Relaxed structures from a DFT study of one Sr atom on free-standing monolayer 1T-SnS2 with one S vacancy in the upper face

They can include metastable forms and reference structures, such as a clean host or a free molecule. Learned potentials proposed many of the starting structures, and made any amorphous part.

A slab (S31Sn16Sr), relaxed in r2SCAN+rVV10:
48
Lattice="14.6204 0 0 -7.3102 12.6617 0 0 0 17" pbc="T T F"
S -0.182 2.518 6.473
S 5.08 11.545 6.54
S 3.934 2.148 6.977
S 7.531 8.226 7.048
S 10.937 2.151 7.204
S 1.872 5.266 7.205
S -1.937 5.404 7.182
S 9.114 5.322 7.344
S 3.563 8.472 7.266
S 1.658 11.617 7.251
S 7.237 2.113 7.355
S 5.521 5.295 7.37
S -0.007 8.451 7.407
Sn 1.689 1.487 7.464
S -3.637 8.586 7.568
Sn 6.876 10.419 7.592
S -1.92 11.507 7.559
S -5.642 11.718 7.595
Sn 12.816 1.024 8.522
Sn -0.102 4.254 8.456
Sn 3.606 10.614 8.531
Sn 3.683 4.202 8.643
Sn 9.117 1.075 8.713
Sn 10.928 4.235 8.707
Sn 7.321 4.231 8.816
Sn 1.88 7.363 8.791
Sn 5.495 0.966 8.913
Sn -1.791 7.341 8.86
Sn 9.153 7.426 8.939
Sn 0.082 10.516 8.912
Sn 5.468 7.356 9.029
Sn -3.427 10.411 9.333
S 1.606 2.606 9.661
S 5.937 10.316 9.816
S -1.798 3.228 10.027
S 3.628 12.643 10.043
S 5.362 3.119 10.22
S 9.138 3.131 10.217
S 0.067 6.156 10.157
S 2.031 9.496 10.248
S 3.439 6.024 10.314
S 10.995 6.274 10.282
S 0.062 12.652 10.314
S 7.501 6.199 10.405
S -1.541 9.352 10.527
S -5.385 9.487 10.493
Sr -6.464 12.248 10.488
S -3.563 12.593 10.47

A slab (S31Sn16Sr), relaxed in r2SCAN+rVV10:
48
Lattice="14.6204 0 0 -7.3102 12.6617 0 0 0 17" pbc="T T F"
S 5.404 11.429 6.35
S 0.127 2.397 6.571
S 7.298 8.215 6.58
S -5.467 11.583 6.646
S 10.875 2.181 6.723
S 7.249 2.11 6.825
S 5.439 5.146 6.77
S 9.159 5.219 6.829
S -3.63 8.433 6.78
S 0.017 8.467 6.801
S 3.695 8.471 6.806
S -1.841 11.62 6.799
S 1.796 11.623 6.765
S -1.835 5.29 6.869
S 1.867 5.319 6.865
S 3.504 2.041 7.002
Sn 12.935 1.039 7.621
Sn 7.31 10.389 7.682
Sn 5.471 7.247 8.1
Sn 9.1 1.074 8.243
Sn 9.187 7.35 8.226
Sn -3.67 10.563 8.228
Sn 3.676 10.635 8.175
Sn 5.412 1.03 8.342
Sn 0.019 4.241 8.307
Sn 7.307 4.193 8.278
Sn 11.002 4.2 8.339
Sn -1.809 7.402 8.288
Sn 1.831 7.413 8.302
Sn -0.006 10.558 8.26
Sn 3.618 4.201 8.366
Sn 1.637 1.015 8.497
S 9.029 9.543 9.537
S 5.737 10.029 9.576
S 7.289 0.013 9.721
S 3.758 6.419 9.743
S 7.277 6.395 9.665
S -1.834 9.501 9.718
S 1.896 9.524 9.696
S -1.777 3.248 9.833
S 5.492 3.188 9.787
S 9.131 3.169 9.751
S 10.939 6.342 9.759
S 0.01 6.366 9.759
S -3.602 12.533 9.822
S 3.419 12.579 9.777
S 1.817 3.358 9.888
Sr 13.366 0.423 10.65

A slab (S31Sn16Sr), relaxed in r2SCAN+rVV10:
48
Lattice="14.6204 0 0 -7.3102 12.6617 0 0 0 17" pbc="T T F"
S -5.437 11.417 6.346
S -0.156 2.383 6.575
S 7.29 8.198 6.579
S 5.436 11.576 6.648
S 3.713 2.167 6.727
S 7.344 2.102 6.829
S 9.152 5.148 6.788
S 5.431 5.205 6.836
S 3.603 8.421 6.784
S -3.72 8.451 6.796
S -0.042 8.454 6.798
S -1.821 11.614 6.757
S 1.813 11.61 6.798
S -1.895 5.305 6.868
S 1.807 5.275 6.875
S 11.086 2.035 7.008
Sn 1.654 1.022 7.625
Sn 7.278 10.374 7.677
Sn 9.118 7.258 8.121
Sn 5.49 1.06 8.241
Sn 5.406 7.338 8.229
Sn -3.699 10.615 8.158
Sn 3.642 10.552 8.228
Sn 9.177 1.021 8.343
Sn -0.05 4.228 8.311
Sn 3.59 4.187 8.346
Sn 7.286 4.185 8.286
Sn -1.857 7.401 8.297
Sn 1.782 7.39 8.291
Sn -0.019 10.546 8.255
Sn 10.969 4.196 8.374
Sn 12.951 1.004 8.505
S 5.568 9.537 9.537
S -5.753 9.975 9.558
S 7.3 -0.001 9.719
S 7.309 6.385 9.675
S 10.839 6.415 9.749
S -1.921 9.513 9.688
S 1.808 9.491 9.718
S 1.747 3.232 9.838
S 5.457 3.152 9.754
S 9.098 3.176 9.795
S 3.652 6.331 9.764
S -0.038 6.356 9.76
S 3.571 12.522 9.824
S -3.455 12.555 9.77
S -1.848 3.349 9.894
Sr 1.226 0.41 10.654

A slab (S31Sn16Sr), relaxed in r2SCAN+rVV10:
48
Lattice="14.6204 0 0 -7.3102 12.6617 0 0 0 17" pbc="T T F"
Sr 12.892 1.188 6.109
S 5.437 11.395 7.478
S 7.318 8.194 7.556
S -5.498 11.568 7.642
S 0.103 2.341 7.743
S -3.657 8.443 7.744
S 3.628 8.439 7.73
S -0.005 8.478 7.743
S 5.45 5.179 7.811
S 9.181 5.179 7.833
S -1.848 5.272 7.848
S 1.838 5.305 7.834
S -1.839 11.643 7.776
S 1.801 11.652 7.766
S 7.311 2.094 7.878
S 3.554 2.061 8.003
S 11.041 2.075 8.002
Sn 7.333 10.337 8.748
Sn 5.459 7.345 9.166
Sn 9.16 7.35 9.198
Sn -1.828 7.424 9.236
Sn 1.819 7.407 9.238
Sn -3.682 10.576 9.199
Sn -0.036 10.55 9.225
Sn 3.624 10.56 9.17
Sn 7.299 4.195 9.314
Sn 0.019 4.291 9.332
Sn 5.43 1.043 9.354
Sn 9.107 1.019 9.369
Sn 3.63 4.22 9.357
Sn 10.989 4.261 9.394
Sn 1.714 1.03 9.596
Sn 12.972 1.016 9.733
S 5.614 9.634 10.477
S 9.013 9.552 10.539
S -0.015 6.408 10.729
S 3.707 6.415 10.721
S 7.307 6.368 10.67
S -1.861 9.502 10.68
S 1.832 9.508 10.666
S 5.49 3.182 10.808
S 9.15 3.162 10.79
S -3.694 6.403 10.753
S -3.532 12.491 10.846
S 3.518 12.504 10.805
S -0.031 12.63 10.754
S -1.811 3.343 10.887
S 1.817 3.412 10.891

A slab (S31Sn16Sr), relaxed in r2SCAN+rVV10:
48
Lattice="14.6204 0 0 -7.3102 12.6617 0 0 0 17" pbc="T T F"
Sr 0.008 0.344 6.057
S -5.47 11.453 7.537
S 5.48 11.467 7.548
S 7.311 8.179 7.585
S -0.006 2.387 7.801
S 5.44 5.186 7.841
S 9.183 5.185 7.843
S -3.631 8.454 7.8
S 0.002 8.472 7.826
S 3.635 8.457 7.802
S -1.822 11.619 7.807
S 1.829 11.62 7.811
S 7.313 2.1 7.876
S -1.82 5.303 7.912
S 1.821 5.303 7.909
S 3.538 2.054 8.017
S 11.084 2.054 8.026
Sn 7.313 10.32 8.766
Sn 5.456 7.337 9.218
Sn 9.166 7.338 9.217
Sn 5.459 1.051 9.349
Sn 7.311 4.194 9.323
Sn -1.822 7.408 9.317
Sn 1.824 7.408 9.317
Sn -3.608 10.557 9.27
Sn 0.002 10.56 9.282
Sn 3.611 10.556 9.278
Sn 9.166 1.051 9.357
Sn 3.63 4.213 9.386
Sn 10.991 4.214 9.392
Sn 0 4.313 9.436
Sn 1.704 1.047 9.653
Sn 12.919 1.05 9.661
S 5.618 9.609 10.533
S 9.006 9.612 10.531
S 7.311 6.371 10.696
S 5.49 3.177 10.815
S 9.129 3.179 10.82
S 0.002 6.42 10.83
S 3.711 6.391 10.777
S 10.909 6.395 10.779
S -1.834 9.499 10.755
S 1.834 9.497 10.757
S 0 12.66 10.755
S -1.823 3.369 10.943
S 1.823 3.361 10.937
S -3.508 12.502 10.854
S 3.508 12.501 10.862

A slab (S31Sn16Sr), relaxed in r2SCAN+rVV10:
48
Lattice="14.6204 0 0 -7.3102 12.6617 0 0 0 17" pbc="T T F"
Sn 7.553 10.416 6.168
S 10.736 2.24 7.336
S -0.032 2.221 7.382
S -1.853 5.318 7.538
S 5.527 11.603 7.541
S 7.191 2.135 7.624
S 1.861 5.299 7.581
S 0.023 8.438 7.569
S 3.684 8.441 7.636
S -5.316 11.523 7.56
S 1.857 11.595 7.58
S 5.447 5.303 7.711
S 9.073 5.375 7.668
S -3.659 8.429 7.685
S -1.832 11.611 7.664
S 3.493 2.041 7.826
S 7.313 8.471 7.864
Sn 12.638 1.254 8.5
Sn 9.079 1.067 8.976
Sn -0.005 4.236 8.953
Sn 10.936 4.276 8.989
Sn 0.004 10.548 9.044
Sn 3.619 4.216 9.15
Sn 7.274 4.237 9.123
Sn -1.805 7.387 9.066
Sn 1.807 7.387 9.063
Sn 3.643 10.51 9.112
Sn 5.444 1.037 9.172
Sn 5.415 7.408 9.245
Sn -3.607 10.5 9.197
Sn 9.196 7.413 9.265
Sn 1.691 1.088 9.399
Sr 7.363 10.89 9.817
S 11.19 0.093 10.293
S 12.789 3.038 10.314
S 7.394 0.012 10.532
S 9.175 3.138 10.472
S -0.022 6.302 10.491
S 1.776 9.519 10.524
S 5.477 3.167 10.612
S 1.741 3.356 10.623
S -3.585 6.221 10.576
S 3.58 6.31 10.597
S 7.3 6.338 10.623
S -1.723 9.469 10.556
S -3.527 12.568 10.684
S -5.136 9.328 10.832
S 5.165 9.389 10.762

A slab (S31Sn16Sr), relaxed in r2SCAN+rVV10:
48
Lattice="14.6204 0 0 -7.3102 12.6617 0 0 0 17" pbc="T T F"
S 7.367 8.203 5.949
S -5.493 11.615 5.932
S 3.89 2.184 5.953
S 1.904 5.293 6.146
S 5.507 5.262 6.115
S -3.593 8.319 6.128
S 3.679 8.365 6.139
S -1.688 11.618 6.131
S 0.018 2.053 6.213
S 0.034 8.424 6.208
S 5.548 11.624 6.206
S 7.464 2.034 6.283
S -1.844 5.197 6.324
S 9.281 5.184 6.278
S 1.886 11.669 6.325
S 11.043 2.065 6.59
Sn 2.069 1.161 7.178
Sn 7.342 10.292 7.175
Sn -3.612 10.529 7.492
Sn 5.57 1.029 7.604
Sn 0.132 4.217 7.61
Sn 3.715 4.229 7.6
Sn 7.299 4.229 7.625
Sn 5.507 7.331 7.596
Sn 9.207 7.327 7.601
Sn 3.727 10.439 7.595
Sn -1.781 7.365 7.699
Sn 1.85 7.374 7.66
Sn 0.044 10.524 7.701
Sn 9.205 1.03 7.896
Sn 11.022 4.178 7.885
Sr 13.077 0.889 8.343
S 3.549 0.061 8.907
S 9.034 9.56 8.905
S 1.936 3.024 9.016
S 5.663 9.476 9.01
S 5.436 3.117 9.083
S 0.081 6.338 9.145
S 3.709 6.303 9.092
S 7.33 6.4 9.08
S 1.865 9.426 9.143
S -1.816 9.491 9.104
S -3.667 6.416 9.185
S -0.08 12.632 9.19
S 9.11 3.188 9.401
S -1.927 3.408 9.674
S 3.397 12.64 9.69
Sn 10.872 2.176 11.068

A slab (S31Sn16Sr), relaxed in r2SCAN+rVV10:
48
Lattice="14.6204 0 0 -7.3102 12.6617 0 0 0 17" pbc="T T F"
Sr 12.638 1.18 6.042
Sn 7.261 10.4 6.472
S 0.141 2.264 7.524
S 7.304 8.12 7.549
S 5.267 11.525 7.527
S -5.32 11.69 7.507
S 3.86 2.225 7.626
S -1.883 5.251 7.836
S 1.809 5.31 7.784
S 5.507 5.314 7.839
S -3.637 8.42 7.753
S -0.035 8.455 7.818
S 3.58 8.451 7.8
S -1.818 11.606 7.845
S 7.419 2.103 7.924
S 9.199 5.23 7.926
S 1.824 11.645 7.965
S 11.098 2.021 8.176
Sn 1.981 1.15 8.786
Sn -0.028 4.253 9.238
Sn 3.671 4.283 9.226
Sn -3.742 10.515 9.25
Sn 5.497 1.06 9.277
Sn 7.316 4.265 9.346
Sn -1.849 7.418 9.285
Sn 1.807 7.393 9.28
Sn 5.47 7.5 9.282
Sn 9.125 7.504 9.296
Sn -0.042 10.534 9.341
Sn 3.636 10.484 9.387
Sn 9.102 1.02 9.528
Sn 10.976 4.274 9.474
Sn 12.973 0.862 9.826
S 1.778 3.01 10.528
S 3.461 0.074 10.556
S -5.523 9.566 10.602
S 5.435 3.169 10.731
S -0.01 6.327 10.722
S 3.631 6.309 10.726
S 7.3 6.398 10.733
S -1.875 9.517 10.748
S 5.46 9.521 10.663
S -3.659 6.418 10.789
S 1.756 9.462 10.789
S 9.121 3.186 10.882
S -1.763 3.3 10.861
S -0.12 12.653 10.855
S 3.535 12.554 10.958

A slab (S31Sn16Sr), relaxed in r2SCAN+rVV10:
48
Lattice="14.6204 0 0 -7.3102 12.6617 0 0 0 17" pbc="T T F"
S -5.289 11.631 6.347
S 3.856 2.218 6.579
S 5.169 11.579 6.578
S 0.004 2.134 6.651
S 7.291 8.336 6.726
S 7.434 2.137 6.782
S 9.163 5.224 6.829
S -1.836 5.258 6.801
S 1.819 5.303 6.784
S 5.519 5.327 6.834
S -3.657 8.405 6.761
S -0.031 8.444 6.802
S -1.87 11.63 6.801
S 3.645 8.432 6.876
S 1.768 11.622 6.87
S 11.093 2.016 7.009
Sn 7.255 10.691 7.624
Sn 1.967 1.14 7.679
Sn 5.594 1.112 8.114
Sn -0.006 4.203 8.231
Sn 3.659 4.285 8.228
Sn 9.138 7.348 8.242
Sn -3.733 10.529 8.165
Sn 7.331 4.233 8.285
Sn 11.017 4.176 8.345
Sn -1.832 7.378 8.259
Sn 1.803 7.396 8.294
Sn 5.481 7.434 8.344
Sn -0.028 10.543 8.301
Sn 3.625 10.563 8.314
Sn 9.164 1.037 8.374
Sn 12.916 0.914 8.507
S 1.837 3.044 9.537
S -4.219 12.623 9.566
S 7.174 0.043 9.75
S 5.437 3.11 9.672
S -0.004 6.324 9.721
S 10.962 6.312 9.721
S -1.888 9.542 9.693
S 9.109 3.168 9.794
S -1.747 3.281 9.826
S 3.656 6.305 9.764
S 7.31 6.33 9.754
S -5.291 9.343 9.773
S 1.788 9.489 9.763
S 5.389 9.508 9.837
S 3.484 12.56 9.896
Sr 7.578 11.371 10.653

A slab (S31Sn16Sr), relaxed in r2SCAN+rVV10:
48
Lattice="14.6204 0 0 -7.3102 12.6617 0 0 0 17" pbc="T T F"
Sn 7.071 10.423 6.17
S 3.888 2.248 7.34
S 0.035 2.229 7.384
S 1.852 5.324 7.542
S -5.53 11.613 7.543
S 7.429 2.144 7.626
S -1.86 5.305 7.583
S -3.683 8.448 7.636
S -0.021 8.445 7.568
S 5.317 11.53 7.56
S -1.857 11.604 7.579
S 9.175 5.31 7.713
S 5.549 5.381 7.67
S 3.661 8.435 7.683
S 1.832 11.621 7.664
S 11.13 2.05 7.828
S 7.31 8.476 7.863
Sn 1.985 1.263 8.502
Sn 5.542 1.074 8.98
Sn 0.004 4.243 8.959
Sn 3.686 4.283 8.993
Sn -0.004 10.556 9.042
Sn 7.347 4.245 9.125
Sn -1.806 7.394 9.063
Sn 1.806 7.394 9.066
Sn -3.641 10.518 9.109
Sn 9.177 1.045 9.172
Sn 11.004 4.223 9.154
Sn 9.207 7.414 9.246
Sn 3.608 10.506 9.195
Sn 5.427 7.421 9.264
Sn 12.93 1.093 9.401
Sr 7.263 10.9 9.82
S 3.429 0.096 10.295
S 1.832 3.045 10.318
S 7.228 0.018 10.532
S 5.447 3.146 10.476
S 0.022 6.31 10.494
S -1.775 9.526 10.523
S 9.145 3.174 10.614
S -1.741 3.365 10.628
S 3.586 6.231 10.578
S -3.578 6.32 10.598
S 7.322 6.346 10.624
S 1.725 9.476 10.555
S 3.529 12.574 10.683
S 5.139 9.336 10.83
S -5.162 9.396 10.76

A slab (S31Sn16Sr), relaxed in r2SCAN+rVV10:
48
Lattice="14.6204 0 0 -7.3102 12.6617 0 0 0 17" pbc="T T F"
S 5.149 11.567 6.435
S 7.361 8.069 6.791
S 0.053 2.432 6.971
S 3.679 8.459 7.035
S 1.654 11.674 7.048
S 5.462 5.171 7.131
S -1.851 5.356 7.146
S -0.029 8.512 7.133
S 7.225 2.089 7.244
S 11.004 2.097 7.192
S 9.155 5.223 7.196
S 1.881 5.372 7.153
S 3.61 2.111 7.333
S -3.662 8.5 7.259
S -1.992 11.615 7.319
Sn 6.949 10.352 7.373
S -5.608 11.495 7.384
Sn 3.588 10.662 8.32
Sn 5.495 7.333 8.43
Sn 9.115 1.07 8.626
Sn 12.958 1.067 8.554
Sn 11.019 4.184 8.647
Sn 0 4.345 8.578
Sn -1.804 7.401 8.646
Sn 1.834 7.454 8.574
Sn -0.027 10.577 8.631
Sn 1.627 1.379 8.682
Sn 7.315 4.18 8.659
Sn 3.659 4.305 8.7
Sn 9.215 7.319 8.675
Sn 5.387 1.039 8.827
Sn -3.628 10.467 8.91
S 5.836 9.834 9.544
S 7.266 6.388 10.014
S 1.952 9.558 9.967
S 3.553 12.536 9.982
S 7.306 0.004 10.136
S -1.747 3.215 10.082
S 9.152 3.16 10.118
S 10.999 6.249 10.12
S 0.029 6.396 10.078
S 3.771 6.512 10.052
S 5.471 3.231 10.187
S 1.837 3.526 10.201
S -1.698 9.443 10.188
S -5.293 9.24 10.315
S -3.648 12.476 10.394
Sr -6.617 11.701 10.565

A slab (S31Sn16Sr), relaxed in r2SCAN+rVV10:
48
Lattice="14.6204 0 0 -7.3102 12.6617 0 0 0 17" pbc="T T F"
S -5.281 11.33 6.437
S 3.951 2.334 6.798
S 5.173 11.482 6.967
S -1.856 11.61 7.04
S 7.409 2.137 7.136
S -3.627 8.25 7.053
S -0.049 8.371 7.14
S 3.594 8.37 7.15
S 9.197 5.206 7.247
S 5.516 5.308 7.202
S 7.3 8.473 7.193
S 1.715 11.596 7.157
S 10.98 2.067 7.33
S -1.752 5.121 7.327
S 1.776 5.231 7.269
Sn 2.181 0.834 7.376
S 0.163 2.052 7.391
Sn -3.721 10.431 8.324
Sn 5.522 1.085 8.436
Sn -1.839 7.343 8.639
Sn 9.134 7.352 8.628
Sn -0.064 10.515 8.579
Sn 3.546 10.48 8.579
Sn 7.214 10.681 8.553
Sn 12.61 0.714 8.669
Sn 9.062 1.009 8.702
Sn 7.341 4.238 8.663
Sn 3.671 4.312 8.686
Sn 1.801 7.39 8.653
Sn 5.486 7.442 8.651
Sn 11.025 4.138 8.831
Sn 0.057 4.282 8.923
S 3.184 0.13 9.549
S 5.455 3.091 10.02
S -5.328 9.464 9.984
S -1.946 9.567 9.973
S 7.097 0.003 10.057
S 7.307 6.339 10.121
S 10.961 6.318 10.14
S 3.708 6.394 10.128
S 1.756 9.483 10.081
S 5.397 9.535 10.083
S 9.085 3.115 10.19
S -0.022 6.465 10.198
S 3.341 12.482 10.199
S 1.951 3.45 10.328
S -1.676 3.253 10.399
Sr 0.479 1.073 10.564

A slab (S31Sn16Sr), relaxed in r2SCAN+rVV10:
48
Lattice="14.6204 0 0 -7.3102 12.6617 0 0 0 17" pbc="T T F"
S 7.366 8.151 6.024
S -5.362 11.478 6.015
S 5.556 11.53 6.13
S 0.054 2.315 6.162
S 5.467 5.185 6.222
S 1.967 5.345 6.179
S -3.598 8.384 6.226
S 0.06 8.448 6.231
S 3.702 8.398 6.151
S -1.725 11.602 6.228
S 1.925 11.643 6.298
S 3.598 2.011 6.4
S 7.336 2.087 6.362
S -1.843 5.229 6.358
S 9.199 5.161 6.36
S 10.939 2.129 6.501
Sn 7.417 10.308 7.168
Sn 0.193 4.264 7.55
Sn 5.504 7.335 7.638
Sn -3.611 10.549 7.618
Sn 3.763 10.468 7.569
Sn 7.249 4.222 7.701
Sn 9.203 7.329 7.686
Sn -1.78 7.375 7.728
Sn 1.879 7.391 7.677
Sn 0.049 10.532 7.713
Sn 5.484 1.008 7.782
Sn 9.189 1.03 7.84
Sn 3.665 4.181 7.771
Sn 1.756 0.981 7.867
Sn 11.024 4.186 7.902
Sr 13.093 0.97 8.1
S 5.655 9.563 8.988
S 9.047 9.551 8.989
S 0.067 6.291 9.129
S 7.319 6.34 9.144
S -1.799 9.475 9.149
S 1.939 9.484 9.124
S 5.51 3.171 9.236
S -3.674 6.382 9.24
S 3.729 6.372 9.152
S -3.494 12.5 9.238
S 0.028 12.633 9.215
S 1.849 3.348 9.264
S 9.117 3.167 9.406
S 3.49 12.566 9.533
S -1.942 3.378 9.674
Sn 10.906 2.073 10.985

A slab (S31Sn16Sr), relaxed in r2SCAN+rVV10:
48
Lattice="14.6204 0 0 -7.3102 12.6617 0 0 0 17" pbc="T T F"
S 5.492 11.111 6.442
S 10.394 2.411 6.532
S 0.502 2.5 6.566
S 7.334 8.158 6.781
S -1.846 5.308 6.883
S 9.036 5.341 6.932
S 3.628 8.355 6.91
S -5.491 11.592 6.855
S 1.802 11.63 6.879
S 7.098 2.111 6.998
S 5.426 5.201 7.006
S 1.93 5.411 6.972
S -3.669 8.46 6.979
S 0.003 8.479 6.969
S -1.857 11.633 7.03
Sr 12.783 1.161 7.078
S 3.581 2.034 7.16
Sn 7.308 10.308 7.904
Sn 9.075 1.122 8.231
Sn 10.884 4.222 8.213
Sn 3.717 10.532 8.179
Sn 0.083 4.273 8.251
Sn 5.463 7.33 8.393
Sn 9.145 7.347 8.438
Sn -1.833 7.408 8.412
Sn -0.015 10.563 8.437
Sn 1.57 1.084 8.492
Sn 3.625 4.205 8.53
Sn 7.264 4.201 8.465
Sn 1.834 7.426 8.468
Sn -3.686 10.576 8.452
Sn 5.395 1.049 8.586
S 11.236 0.051 9.469
S -1.762 3.09 9.588
S 5.606 9.623 9.67
S 9.192 3.132 9.806
S 10.974 6.248 9.837
S -0.029 6.33 9.84
S 8.999 9.54 9.759
S 1.915 9.584 9.821
S 7.403 0.014 9.875
S 7.292 6.335 9.902
S 3.689 6.396 9.946
S -1.846 9.495 9.908
S 5.477 3.195 10.016
S 1.756 3.313 9.965
S -3.751 12.603 9.98
Sn 13.516 0.816 10.558
